Relaxed structures from a DFT study of these cases:
- tricarbonyl(trimethylenemethane)ruthenium adsorbed on bare C54-TiSi2(001)
- the reaction Ru(tmm)(CO)3 → Ru(CO)3* + tmm* (Ru(tmm)(CO)3 = tricarbonyl(trimethylenemethane)ruthenium) on bare C54-TiSi2(001)
- the reaction Ru(tmm)(CO)3 → Ru(tmm)(CO)2* + CO* (with further changes of bonds; Ru(tmm)(CO)3 = tricarbonyl(trimethylenemethane)ruthenium) on bare C54-TiSi2(001)

They can include metastable forms and reference structures, such as a clean host or a free molecule. Learned potentials proposed many of the starting structures, and made any amorphous part.

A slab (C7H6O3RuSi64Ti32), relaxed in r2SCAN+rVV10 with the first 48 atoms held:
113
Lattice="12.5473 0 0 -1.763 12.492 0 0 0 27.5" pbc="T T F"
Si 4.962 0.254 6
Ti 2.242 0.781 6
Si 12.07 1.307 6
Si 9.447 1.816 6
Ti 6.727 2.342 6
Si 4.008 2.869 6
Si 1.384 3.377 6
Ti 11.212 3.904 6
Si 8.493 4.43 6
Si 5.869 4.939 6
Ti 3.15 5.465 6
Si 0.43 5.992 6
Si 10.354 6.5 6
Ti 7.634 7.027 6
Si 4.915 7.553 6
Si 2.292 8.062 6
Ti -0.428 8.588 6
Si 9.4 9.115 6
Si 6.776 9.623 6
Ti 4.057 10.15 6
Si 1.338 10.676 6
Si -1.286 11.184 6
Ti 8.542 11.711 6
Si 5.822 12.238 6
Ti 0 0 8.127
Si 9.828 0.527 8.127
Si 7.204 1.035 8.127
Ti 4.485 1.562 8.127
Si 1.765 2.088 8.127
Si 11.689 2.596 8.127
Ti 8.97 3.123 8.127
Si 6.25 3.65 8.127
Si 3.627 4.158 8.127
Ti 0.907 4.684 8.127
Si 10.735 5.211 8.127
Si 8.112 5.719 8.127
Ti 5.392 6.246 8.127
Si 2.673 6.773 8.127
Si 0.049 7.281 8.127
Ti 9.877 7.808 8.127
Si 7.158 8.334 8.127
Si 4.534 8.842 8.127
Ti 1.814 9.369 8.127
Si -0.905 9.896 8.127
Si 9.019 10.404 8.127
Ti 6.299 10.93 8.127
Si 3.58 11.457 8.127
Si 0.956 11.965 8.127
Si 8.061 2.054 10.244
Si 6.3 7.323 10.244
Ti 8.077 9.371 10.24
Si 9.878 11.408 10.242
Ti 4.531 12.486 10.232
Si 3.561 0.556 10.282
Si 0.938 1.018 10.304
Ti 10.759 1.54 10.317
Si 5.424 2.55 10.335
Si 9.898 4.16 10.254
Ti 7.205 4.691 10.336
Si 4.49 5.174 10.277
Si 1.841 5.704 10.274
Ti 11.663 6.25 10.302
Si 8.937 6.83 10.282
Ti 3.612 7.827 10.299
Si 0.879 8.359 10.273
Si 10.816 8.827 10.254
Si 5.352 9.931 10.277
Si 2.742 10.427 10.251
Ti 0.039 10.92 10.253
Si 7.253 11.92 10.273
Ti 2.679 3.118 10.364
Si -0.004 3.664 10.377
Si 11.279 0.03 12.326
Si 11.047 7.593 12.347
Si 3.057 9.272 12.341
Ti 8.581 0.73 12.37
Si 5.833 1.158 12.437
Si 10.162 3.003 12.367
Si 7.679 3.134 12.371
Ti 9.279 5.462 12.358
Si 6.645 6.232 12.365
Si 4.106 6.356 12.357
Ti 1.391 7.012 12.429
Si 8.467 8.143 12.44
Ti 5.779 8.638 12.396
Si 0.468 9.596 12.396
Ti 10.345 10.097 12.406
Si 7.629 10.6 12.422
Si 4.966 11.236 12.399
Ti 2.254 11.736 12.392
Si -0.444 12.206 12.377
Si 3.249 1.788 12.539
Ti 0.384 2.218 12.55
Ti 5.056 3.912 12.535
Si -0.656 4.834 12.472
Si 2.333 4.479 12.583
C 0.751 5.276 13.668
C 3.495 3.092 13.954
O 0.756 6.555 14.157
O 4.687 3.419 14.393
H 11.756 2.13 14.579
H 0.631 1 14.748
C 0.268 2.023 14.857
Ru 1.745 3.804 14.852
C 2.754 5.146 15.656
H 11.656 4.177 15.918
C 0.605 2.632 16.139
O 3.368 5.96 16.183
H 2.402 1.436 16.313
C 0.048 3.907 16.385
C 1.927 2.368 16.591
H 0.325 4.452 17.277
H 2.285 2.845 17.494

A slab (C7H6O3RuSi64Ti32), relaxed in r2SCAN+rVV10 with the first 48 atoms held:
113
Lattice="12.5473 0 0 -1.763 12.492 0 0 0 27.5" pbc="T T F"
Si 4.962 0.254 6
Ti 2.242 0.781 6
Si 12.07 1.307 6
Si 9.447 1.816 6
Ti 6.727 2.342 6
Si 4.008 2.869 6
Si 1.384 3.377 6
Ti 11.212 3.904 6
Si 8.493 4.43 6
Si 5.869 4.939 6
Ti 3.15 5.465 6
Si 0.43 5.992 6
Si 10.354 6.5 6
Ti 7.634 7.027 6
Si 4.915 7.553 6
Si 2.292 8.062 6
Ti -0.428 8.588 6
Si 9.4 9.115 6
Si 6.776 9.623 6
Ti 4.057 10.15 6
Si 1.338 10.676 6
Si -1.286 11.184 6
Ti 8.542 11.711 6
Si 5.822 12.238 6
Ti 0 0 8.127
Si 9.828 0.527 8.127
Si 7.204 1.035 8.127
Ti 4.485 1.562 8.127
Si 1.765 2.088 8.127
Si 11.689 2.596 8.127
Ti 8.97 3.123 8.127
Si 6.25 3.65 8.127
Si 3.627 4.158 8.127
Ti 0.907 4.684 8.127
Si 10.735 5.211 8.127
Si 8.112 5.719 8.127
Ti 5.392 6.246 8.127
Si 2.673 6.773 8.127
Si 0.049 7.281 8.127
Ti 9.877 7.808 8.127
Si 7.158 8.334 8.127
Si 4.534 8.842 8.127
Ti 1.814 9.369 8.127
Si -0.905 9.896 8.127
Si 9.019 10.404 8.127
Ti 6.299 10.93 8.127
Si 3.58 11.457 8.127
Si 0.956 11.965 8.127
Si 0.923 1.035 10.237
Ti 2.688 3.11 10.245
Si 6.31 7.301 10.249
Ti 3.605 7.791 10.236
Si 9.881 11.441 10.241
Si 3.554 0.534 10.32
Ti 10.767 1.566 10.324
Si 7.993 2.126 10.347
Si 5.408 2.595 10.282
Si -0.022 3.667 10.268
Si 9.901 4.173 10.256
Ti 7.187 4.71 10.299
Si 4.44 5.235 10.285
Si 1.859 5.675 10.289
Ti 11.66 6.234 10.263
Si 8.939 6.796 10.259
Si 0.908 8.282 10.258
Si 10.835 8.811 10.255
Ti 8.095 9.384 10.285
Si 5.345 9.92 10.276
Si 2.756 10.372 10.35
Ti 0.036 10.902 10.332
Si 7.246 11.955 10.279
Ti 6.289 0.025 10.355
Si 11.275 0.048 12.336
Si 6.699 6.155 12.33
Si -0.494 12.421 12.348
Si 3.138 1.824 12.431
Ti 0.394 2.328 12.372
Si 10.329 3.074 12.396
Si 7.903 3.421 12.43
Si 2.188 4.318 12.408
Si -0.363 4.903 12.394
Ti 9.48 5.539 12.377
Si 4.11 6.569 12.411
Ti 1.39 6.949 12.415
Si 11.251 7.605 12.381
Si 8.668 8.038 12.362
Ti 5.869 8.613 12.387
Si 3.217 9.01 12.437
Si 0.59 9.377 12.385
Ti 10.417 10.138 12.362
Si 7.59 10.751 12.401
Ti 8.583 0.767 12.461
Ti 4.892 3.883 12.495
Si 4.941 11.103 12.51
Si 5.72 1.261 12.603
Ti 2.19 11.69 12.558
C 6.522 2.85 13.592
C 3.913 12.024 13.859
O 5.779 3.856 14.171
O 2.82 11.512 14.404
C 8.749 0.649 14.843
Ru 6.903 1.052 14.772
O 9.786 0.468 15.359
H 4.773 2.565 15.807
H 4.349 0.763 15.923
C 5.094 1.546 15.981
H 6.978 3.34 16.404
C 7.283 2.316 16.579
C 6.273 1.319 16.748
H 4.244 11.661 16.687
C 4.973 12.461 16.737
H 8.258 2.16 17.023
H 5.931 12.227 17.183

A slab (C7H6O3RuSi64Ti32), relaxed in r2SCAN+rVV10 with the first 48 atoms held:
113
Lattice="12.5473 0 0 -1.763 12.492 0 0 0 27.5" pbc="T T F"
Si 4.962 0.254 6
Ti 2.242 0.781 6
Si 12.07 1.307 6
Si 9.447 1.816 6
Ti 6.727 2.342 6
Si 4.008 2.869 6
Si 1.384 3.377 6
Ti 11.212 3.904 6
Si 8.493 4.43 6
Si 5.869 4.939 6
Ti 3.15 5.465 6
Si 0.43 5.992 6
Si 10.354 6.5 6
Ti 7.634 7.027 6
Si 4.915 7.553 6
Si 2.292 8.062 6
Ti -0.428 8.588 6
Si 9.4 9.115 6
Si 6.776 9.623 6
Ti 4.057 10.15 6
Si 1.338 10.676 6
Si -1.286 11.184 6
Ti 8.542 11.711 6
Si 5.822 12.238 6
Ti 0 0 8.127
Si 9.828 0.527 8.127
Si 7.204 1.035 8.127
Ti 4.485 1.562 8.127
Si 1.765 2.088 8.127
Si 11.689 2.596 8.127
Ti 8.97 3.123 8.127
Si 6.25 3.65 8.127
Si 3.627 4.158 8.127
Ti 0.907 4.684 8.127
Si 10.735 5.211 8.127
Si 8.112 5.719 8.127
Ti 5.392 6.246 8.127
Si 2.673 6.773 8.127
Si 0.049 7.281 8.127
Ti 9.877 7.808 8.127
Si 7.158 8.334 8.127
Si 4.534 8.842 8.127
Ti 1.814 9.369 8.127
Si -0.905 9.896 8.127
Si 9.019 10.404 8.127
Ti 6.299 10.93 8.127
Si 3.58 11.457 8.127
Si 0.956 11.965 8.127
Si 9.879 4.192 10.245
Ti 11.646 6.253 10.231
Si 6.297 7.329 10.242
Ti 8.098 9.367 10.239
Si 9.875 11.415 10.244
Si 3.55 0.543 10.274
Si 0.901 1.072 10.278
Ti 10.734 1.556 10.336
Si 8.042 2.086 10.253
Si -0.031 3.697 10.336
Ti 7.181 4.706 10.316
Si 4.456 5.223 10.301
Si 1.829 5.69 10.282
Si 8.924 6.819 10.273
Ti 3.59 7.82 10.26
Si 0.888 8.312 10.251
Si 10.823 8.807 10.277
Si 5.362 9.914 10.254
Si 2.746 10.385 10.27
Ti 0.015 10.911 10.298
Si 7.239 11.91 10.282
Ti 4.514 12.489 10.301
Si 5.396 2.58 10.375
Ti 2.713 3.127 10.363
Si 6.662 6.216 12.327
Si 0.569 9.466 12.341
Si 5.123 11.144 12.35
Si 11.297 0.014 12.364
Ti 8.66 0.785 12.359
Si 10.258 3.112 12.372
Si 7.776 3.243 12.363
Si -0.442 5.092 12.44
Ti 9.359 5.517 12.37
Si 4.078 6.514 12.37
Ti 1.376 7.004 12.389
Si 11.209 7.5 12.399
Si 8.546 8.141 12.423
Ti 5.83 8.641 12.403
Si 3.153 9.166 12.39
Ti 10.396 10.1 12.396
Si 7.708 10.596 12.438
Ti 2.235 11.732 12.427
Si -0.476 12.381 12.357
Si 6.045 1.409 12.469
Ti 0.335 2.331 12.534
Si 2.144 4.461 12.539
Si 3.055 1.768 12.585
Ti 5.006 4.022 12.551
C 4.638 0.972 13.67
C 1.893 3.153 13.946
O 2.874 12.185 14.158
O 0.701 2.828 14.39
H 6.198 4.078 14.6
H 4.798 5.24 14.734
Ru 3.642 2.445 14.855
C 5.138 4.211 14.86
C 2.63 1.105 15.656
H 6.25 2.059 15.97
C 4.769 3.625 16.144
O 2.017 0.29 16.183
H 2.983 4.844 16.264
C 5.305 2.346 16.415
C 3.442 3.91 16.567
H 5.007 1.816 17.311
H 3.063 3.454 17.472

A slab (C7H6O3RuSi64Ti32), relaxed in r2SCAN+rVV10 with the first 48 atoms held:
113
Lattice="12.5473 0 0 -1.763 12.492 0 0 0 27.5" pbc="T T F"
Si 4.962 0.254 6
Ti 2.242 0.781 6
Si 12.07 1.307 6
Si 9.447 1.816 6
Ti 6.727 2.342 6
Si 4.008 2.869 6
Si 1.384 3.377 6
Ti 11.212 3.904 6
Si 8.493 4.43 6
Si 5.869 4.939 6
Ti 3.15 5.465 6
Si 0.43 5.992 6
Si 10.354 6.5 6
Ti 7.634 7.027 6
Si 4.915 7.553 6
Si 2.292 8.062 6
Ti -0.428 8.588 6
Si 9.4 9.115 6
Si 6.776 9.623 6
Ti 4.057 10.15 6
Si 1.338 10.676 6
Si -1.286 11.184 6
Ti 8.542 11.711 6
Si 5.822 12.238 6
Ti 0 0 8.127
Si 9.828 0.527 8.127
Si 7.204 1.035 8.127
Ti 4.485 1.562 8.127
Si 1.765 2.088 8.127
Si 11.689 2.596 8.127
Ti 8.97 3.123 8.127
Si 6.25 3.65 8.127
Si 3.627 4.158 8.127
Ti 0.907 4.684 8.127
Si 10.735 5.211 8.127
Si 8.112 5.719 8.127
Ti 5.392 6.246 8.127
Si 2.673 6.773 8.127
Si 0.049 7.281 8.127
Ti 9.877 7.808 8.127
Si 7.158 8.334 8.127
Si 4.534 8.842 8.127
Ti 1.814 9.369 8.127
Si -0.905 9.896 8.127
Si 9.019 10.404 8.127
Ti 6.299 10.93 8.127
Si 3.58 11.457 8.127
Si 0.956 11.965 8.127
Si -0.01 3.648 10.239
Si 1.807 5.752 10.241
Ti 3.591 7.808 10.234
Ti 8.089 9.378 10.238
Si 5.382 9.873 10.248
Ti 0.037 10.931 10.236
Si 3.572 0.489 10.25
Si 0.933 0.99 10.28
Ti 10.77 1.57 10.255
Si 8.031 2.101 10.279
Ti 2.685 3.113 10.332
Si 9.897 4.16 10.306
Si 4.445 5.247 10.314
Ti 11.657 6.274 10.326
Si 8.933 6.794 10.326
Si 6.346 7.26 10.286
Si 0.856 8.373 10.268
Si 10.787 8.892 10.251
Si 2.759 10.359 10.271
Si 9.84 11.482 10.276
Si 7.251 11.938 10.272
Ti 4.5 12.483 10.326
Si 5.439 2.584 10.378
Ti 7.158 4.664 10.375
Si 2.166 4.637 12.325
Si 5.006 11.021 12.327
Si 11.303 0.31 12.378
Si 3.067 1.532 12.386
Ti 0.515 2.342 12.36
Si 10.301 2.908 12.401
Si -0.363 4.756 12.354
Si 4.014 6.595 12.402
Ti 1.254 7.046 12.376
Si 11.122 7.796 12.369
Si 8.493 8.108 12.401
Ti 5.837 8.57 12.402
Si 3.077 9.04 12.395
Si 0.426 9.64 12.393
Ti 10.282 10.207 12.413
Si 7.574 10.628 12.394
Ti 2.252 11.614 12.376
Si -0.455 12.158 12.43
Ti 8.579 0.785 12.463
Si 5.52 1.324 12.484
Ti 4.818 3.977 12.542
Ti 9.52 5.518 12.544
Si 6.78 6.066 12.549
Si 7.773 3.382 12.603
C 6.96 1.793 13.639
C 7.799 5.184 13.95
O 7.703 0.756 14.138
O 8.926 5.681 14.403
H 3.816 3.302 14.571
H 4.231 5.075 14.723
C 4.577 4.047 14.844
Ru 6.839 3.554 14.857
C 8.448 3.107 15.674
H 4.99 1.649 15.928
C 5.214 3.79 16.131
O 9.425 2.836 16.214
H 5.889 5.842 16.284
C 5.564 2.445 16.388
C 6.089 4.818 16.576
H 6.113 2.195 17.286
H 6.66 4.675 17.484

A slab (C7H6O3RuSi64Ti32), relaxed in r2SCAN+rVV10 with the first 48 atoms held:
113
Lattice="12.5473 0 0 -1.763 12.492 0 0 0 27.5" pbc="T T F"
Si 4.962 0.254 6
Ti 2.242 0.781 6
Si 12.07 1.307 6
Si 9.447 1.816 6
Ti 6.727 2.342 6
Si 4.008 2.869 6
Si 1.384 3.377 6
Ti 11.212 3.904 6
Si 8.493 4.43 6
Si 5.869 4.939 6
Ti 3.15 5.465 6
Si 0.43 5.992 6
Si 10.354 6.5 6
Ti 7.634 7.027 6
Si 4.915 7.553 6
Si 2.292 8.062 6
Ti -0.428 8.588 6
Si 9.4 9.115 6
Si 6.776 9.623 6
Ti 4.057 10.15 6
Si 1.338 10.676 6
Si -1.286 11.184 6
Ti 8.542 11.711 6
Si 5.822 12.238 6
Ti 0 0 8.127
Si 9.828 0.527 8.127
Si 7.204 1.035 8.127
Ti 4.485 1.562 8.127
Si 1.765 2.088 8.127
Si 11.689 2.596 8.127
Ti 8.97 3.123 8.127
Si 6.25 3.65 8.127
Si 3.627 4.158 8.127
Ti 0.907 4.684 8.127
Si 10.735 5.211 8.127
Si 8.112 5.719 8.127
Ti 5.392 6.246 8.127
Si 2.673 6.773 8.127
Si 0.049 7.281 8.127
Ti 9.877 7.808 8.127
Si 7.158 8.334 8.127
Si 4.534 8.842 8.127
Ti 1.814 9.369 8.127
Si -0.905 9.896 8.127
Si 9.019 10.404 8.127
Ti 6.299 10.93 8.127
Si 3.58 11.457 8.127
Si 0.956 11.965 8.127
Ti 6.285 -0.001 10.239
Si 8.052 2.064 10.24
Si 9.863 4.179 10.227
Si 6.297 7.342 10.239
Ti 8.081 9.387 10.235
Si 9.877 11.415 10.244
Si 3.551 0.543 10.264
Si 0.913 1.031 10.265
Ti 10.749 1.549 10.333
Si 5.429 2.55 10.269
Ti 2.683 3.146 10.343
Si -0.055 3.685 10.306
Ti 7.171 4.697 10.333
Si 4.439 5.24 10.295
Ti 11.659 6.241 10.281
Si 8.936 6.828 10.268
Ti 3.604 7.803 10.332
Si 0.874 8.336 10.296
Si 10.831 8.805 10.28
Si 5.345 9.938 10.269
Si 2.744 10.416 10.253
Ti 0.02 10.948 10.267
Si 7.244 11.934 10.274
Si 1.833 5.733 10.433
Si 10.173 3.065 12.321
Si 7.678 3.173 12.342
Ti 9.289 5.468 12.348
Si 3.12 9.271 12.342
Si 11.243 0.006 12.353
Ti 8.563 0.755 12.37
Si 5.813 1.225 12.413
Si 3.241 1.69 12.38
Si 6.776 6.31 12.353
Si 11.058 7.487 12.414
Si 8.547 8.168 12.432
Ti 5.861 8.694 12.389
Si 0.516 9.64 12.354
Ti 10.378 10.1 12.401
Si 7.657 10.65 12.412
Si 4.992 11.257 12.408
Ti 2.26 11.717 12.406
Si -0.453 12.342 12.381
Ti 0.384 2.352 12.466
Ti 4.968 3.878 12.456
Si 11.838 5.015 12.521
Si 4.326 6.584 12.49
Si 2.209 4.429 12.566
Ti 1.271 7.161 12.595
C 0.507 4.174 13.736
C 3.758 5.252 13.717
O 0.079 2.974 14.228
O 4.8 4.51 14.218
H 0.3 7.687 14.668
H 2.065 8.174 14.701
Ru 1.971 5.204 14.842
C 1.332 7.385 14.892
C 2.49 3.583 15.625
H -0.491 5.879 16.097
O 2.805 2.617 16.158
C 1.501 6.72 16.178
H 3.628 7.116 16.17
C 0.512 5.751 16.486
C 2.848 6.457 16.529
H 0.616 5.148 17.378
H 3.066 5.878 17.417

A slab (C7H6O3RuSi64Ti32), relaxed in r2SCAN+rVV10 with the first 48 atoms held:
113
Lattice="12.5473 0 0 -1.763 12.492 0 0 0 27.5" pbc="T T F"
Si 4.962 0.254 6
Ti 2.242 0.781 6
Si 12.07 1.307 6
Si 9.447 1.816 6
Ti 6.727 2.342 6
Si 4.008 2.869 6
Si 1.384 3.377 6
Ti 11.212 3.904 6
Si 8.493 4.43 6
Si 5.869 4.939 6
Ti 3.15 5.465 6
Si 0.43 5.992 6
Si 10.354 6.5 6
Ti 7.634 7.027 6
Si 4.915 7.553 6
Si 2.292 8.062 6
Ti -0.428 8.588 6
Si 9.4 9.115 6
Si 6.776 9.623 6
Ti 4.057 10.15 6
Si 1.338 10.676 6
Si -1.286 11.184 6
Ti 8.542 11.711 6
Si 5.822 12.238 6
Ti 0 0 8.127
Si 9.828 0.527 8.127
Si 7.204 1.035 8.127
Ti 4.485 1.562 8.127
Si 1.765 2.088 8.127
Si 11.689 2.596 8.127
Ti 8.97 3.123 8.127
Si 6.25 3.65 8.127
Si 3.627 4.158 8.127
Ti 0.907 4.684 8.127
Si 10.735 5.211 8.127
Si 8.112 5.719 8.127
Ti 5.392 6.246 8.127
Si 2.673 6.773 8.127
Si 0.049 7.281 8.127
Ti 9.877 7.808 8.127
Si 7.158 8.334 8.127
Si 4.534 8.842 8.127
Ti 1.814 9.369 8.127
Si -0.905 9.896 8.127
Si 9.019 10.404 8.127
Ti 6.299 10.93 8.127
Si 3.58 11.457 8.127
Si 0.956 11.965 8.127
Si 8.043 2.09 10.241
Si 9.871 4.181 10.241
Ti 3.596 7.833 10.22
Si 0.894 8.315 10.243
Ti 6.277 0.012 10.252
Si 3.549 0.539 10.303
Ti 10.751 1.559 10.325
Si 5.414 2.57 10.295
Si -0.013 3.667 10.298
Ti 7.162 4.714 10.327
Si 4.456 5.256 10.296
Si 1.855 5.694 10.272
Ti 11.663 6.234 10.288
Si 8.926 6.801 10.254
Si 6.305 7.324 10.263
Si 10.813 8.818 10.263
Ti 8.089 9.377 10.264
Si 5.347 9.931 10.286
Si 2.768 10.384 10.271
Ti 0.024 10.907 10.295
Si 9.862 11.436 10.256
Si 7.225 11.949 10.268
Si 0.969 1 10.36
Ti 2.71 3.135 10.446
Si 10.206 3.07 12.325
Si 0.495 9.454 12.33
Si 11.183 0.046 12.382
Ti 8.561 0.795 12.372
Si 5.786 1.323 12.409
Si 7.667 3.214 12.354
Ti 5.012 3.919 12.405
Si -0.373 4.872 12.404
Ti 9.324 5.479 12.37
Si 6.583 6.183 12.404
Si 4.019 6.594 12.361
Ti 1.355 7.003 12.366
Si 11.08 7.575 12.363
Si 8.47 7.994 12.376
Ti 5.815 8.661 12.42
Si 3.09 9.052 12.388
Ti 10.255 10.064 12.387
Si 7.573 10.709 12.395
Si 5.04 11.277 12.403
Si -0.703 12.158 12.438
Ti 0.353 2.359 12.476
Ti 2.318 11.682 12.489
Si 3.139 1.804 12.65
Si 2.477 4.595 12.702
C 2.435 0.17 13.647
O 1.476 11.684 14.175
H 4.629 4.29 14.377
C 3.51 4.415 14.44
H 3.428 5.446 14.807
Ru 1.84 1.804 14.885
C -0.028 2.09 14.867
H 4.698 2.062 15.296
O 11.448 2.331 15.264
C 3.07 3.481 15.52
C 3.789 2.29 15.844
H 1.202 4.5 15.853
C 1.834 3.677 16.169
C 1.651 0.556 16.317
H 3.774 1.933 16.866
O -0.221 12.213 17.092
H 1.688 3.329 17.182

A slab (C7H6O3RuSi64Ti32), relaxed in r2SCAN+rVV10 with the first 48 atoms held:
113
Lattice="12.5473 0 0 -1.763 12.492 0 0 0 27.5" pbc="T T F"
Si 4.962 0.254 6
Ti 2.242 0.781 6
Si 12.07 1.307 6
Si 9.447 1.816 6
Ti 6.727 2.342 6
Si 4.008 2.869 6
Si 1.384 3.377 6
Ti 11.212 3.904 6
Si 8.493 4.43 6
Si 5.869 4.939 6
Ti 3.15 5.465 6
Si 0.43 5.992 6
Si 10.354 6.5 6
Ti 7.634 7.027 6
Si 4.915 7.553 6
Si 2.292 8.062 6
Ti -0.428 8.588 6
Si 9.4 9.115 6
Si 6.776 9.623 6
Ti 4.057 10.15 6
Si 1.338 10.676 6
Si -1.286 11.184 6
Ti 8.542 11.711 6
Si 5.822 12.238 6
Ti 0 0 8.127
Si 9.828 0.527 8.127
Si 7.204 1.035 8.127
Ti 4.485 1.562 8.127
Si 1.765 2.088 8.127
Si 11.689 2.596 8.127
Ti 8.97 3.123 8.127
Si 6.25 3.65 8.127
Si 3.627 4.158 8.127
Ti 0.907 4.684 8.127
Si 10.735 5.211 8.127
Si 8.112 5.719 8.127
Ti 5.392 6.246 8.127
Si 2.673 6.773 8.127
Si 0.049 7.281 8.127
Ti 9.877 7.808 8.127
Si 7.158 8.334 8.127
Si 4.534 8.842 8.127
Ti 1.814 9.369 8.127
Si -0.905 9.896 8.127
Si 9.019 10.404 8.127
Ti 6.299 10.93 8.127
Si 3.58 11.457 8.127
Si 0.956 11.965 8.127
Si 3.563 0.502 10.242
Ti 10.755 1.564 10.237
Si -0.007 3.613 10.246
Si 10.79 8.887 10.235
Ti 0.014 10.942 10.223
Si 0.937 0.995 10.278
Si 8.046 2.127 10.277
Si 5.39 2.611 10.264
Ti 2.689 3.107 10.305
Si 9.911 4.127 10.33
Ti 7.167 4.658 10.269
Si 4.447 5.26 10.319
Si 1.813 5.76 10.276
Ti -0.88 6.245 10.321
Si 8.98 6.741 10.258
Si 6.321 7.271 10.283
Ti 3.636 7.806 10.338
Si 0.877 8.381 10.335
Ti 8.091 9.393 10.288
Si 5.395 9.875 10.3
Si 2.74 10.359 10.274
Si 9.836 11.501 10.276
Si 7.216 11.993 10.252
Ti 4.514 12.484 10.318
Si 3.232 1.637 12.338
Si 2.196 4.578 12.338
Si 6.965 6.039 12.329
Si 11.142 7.801 12.346
Si 8.646 7.966 12.302
Si 11.203 0.315 12.4
Ti 8.463 0.822 12.369
Si 5.757 1.46 12.377
Ti 0.498 2.286 12.385
Si 10.274 2.775 12.428
Ti 4.841 3.917 12.406
Si -0.356 4.685 12.36
Ti 10.265 10.192 12.377
Si 7.567 10.867 12.364
Si 5.038 11.038 12.407
Ti 2.307 11.693 12.367
Si -0.43 12.175 12.401
Si 7.645 3.383 12.541
Ti 9.547 5.522 12.535
Ti 1.188 6.998 12.503
Ti 5.974 8.54 12.495
Si 3.122 9.191 12.505
Si 0.446 9.815 12.466
Si 3.992 6.527 12.724
C 2.809 7.722 13.622
C 7.826 4.905 13.752
O 8.947 5.213 14.381
Ru 5.796 5.905 14.412
O 1.748 7.416 14.35
H 5.458 8.908 14.682
C 5.117 4.246 14.822
C 6.217 8.134 14.888
H 7.245 8.487 14.866
O 4.591 3.243 15.104
H 3.732 7.476 15.713
C 5.877 7.262 15.994
H 7.912 6.506 16.139
C 4.525 6.829 16.054
C 6.867 6.308 16.339
H 4.254 6.091 16.8
H 6.644 5.57 17.1

A slab (C7H6O3RuSi64Ti32), relaxed in r2SCAN+rVV10 with the first 48 atoms held:
113
Lattice="12.5473 0 0 -1.763 12.492 0 0 0 27.5" pbc="T T F"
Si 4.962 0.254 6
Ti 2.242 0.781 6
Si 12.07 1.307 6
Si 9.447 1.816 6
Ti 6.727 2.342 6
Si 4.008 2.869 6
Si 1.384 3.377 6
Ti 11.212 3.904 6
Si 8.493 4.43 6
Si 5.869 4.939 6
Ti 3.15 5.465 6
Si 0.43 5.992 6
Si 10.354 6.5 6
Ti 7.634 7.027 6
Si 4.915 7.553 6
Si 2.292 8.062 6
Ti -0.428 8.588 6
Si 9.4 9.115 6
Si 6.776 9.623 6
Ti 4.057 10.15 6
Si 1.338 10.676 6
Si -1.286 11.184 6
Ti 8.542 11.711 6
Si 5.822 12.238 6
Ti 0 0 8.127
Si 9.828 0.527 8.127
Si 7.204 1.035 8.127
Ti 4.485 1.562 8.127
Si 1.765 2.088 8.127
Si 11.689 2.596 8.127
Ti 8.97 3.123 8.127
Si 6.25 3.65 8.127
Si 3.627 4.158 8.127
Ti 0.907 4.684 8.127
Si 10.735 5.211 8.127
Si 8.112 5.719 8.127
Ti 5.392 6.246 8.127
Si 2.673 6.773 8.127
Si 0.049 7.281 8.127
Ti 9.877 7.808 8.127
Si 7.158 8.334 8.127
Si 4.534 8.842 8.127
Ti 1.815 9.369 8.127
Si -0.905 9.896 8.127
Si 9.019 10.404 8.127
Ti 6.299 10.931 8.127
Si 3.58 11.457 8.127
Si 0.956 11.965 8.127
Si 0.903 1.045 10.244
Si 8.056 2.082 10.25
Si 9.883 4.199 10.237
Ti -0.88 6.245 10.232
Si 6.307 7.273 10.247
Si 0.907 8.302 10.248
Si 9.878 11.419 10.232
Si 3.572 0.551 10.325
Ti 10.769 1.576 10.319
Si 5.409 2.554 10.329
Ti 2.687 3.134 10.27
Si -0.037 3.708 10.273
Ti 7.185 4.695 10.291
Si 4.482 5.185 10.258
Si 1.832 5.707 10.256
Si 8.944 6.784 10.253
Ti 3.609 7.797 10.311
Si 10.82 8.782 10.271
Ti 8.083 9.374 10.335
Si 5.353 9.928 10.253
Si 2.706 10.438 10.292
Ti 0.006 10.919 10.326
Si 7.251 11.959 10.298
Ti 4.524 12.48 10.402
Si 11.232 0.003 12.321
Ti 0.316 2.36 12.348
Si 10.252 3.084 12.333
Si 7.704 3.269 12.319
Si 2.105 4.473 12.332
Si 8.662 7.971 12.345
Ti 5.774 8.587 12.287
Si 0.596 9.43 12.348
Ti 10.442 10.105 12.345
Si 2.943 1.801 12.38
Ti 4.906 3.883 12.433
Si -0.475 5.036 12.437
Ti 9.377 5.487 12.392
Si 6.641 6.129 12.385
Si 4.113 6.323 12.368
Ti 1.411 6.999 12.395
Si 11.268 7.453 12.435
Si 3.139 9.296 12.375
Si -0.576 12.416 12.37
Ti 8.666 0.858 12.457
Si 5.93 1.399 12.493
Ti 2.147 11.728 12.508
Si 7.584 10.675 12.561
Si 5.065 11.114 12.648
Ru 4.319 1.72 14.325
C 7.668 10.632 14.558
C 5.3 11.429 14.601
C 8.922 0.574 14.85
C 6.731 11.755 14.752
C 2.356 12.414 14.815
H 8.673 10.834 14.931
O 2.132 11.252 14.852
H 7.293 9.692 14.968
H 4.67 12.234 14.967
H 9.957 0.788 15.086
H 8.2 1.351 15.089
C 2.712 2.403 15.093
H 5.032 10.491 15.097
C 5.646 2.786 15.213
O 1.686 2.746 15.496
O 6.468 3.398 15.746
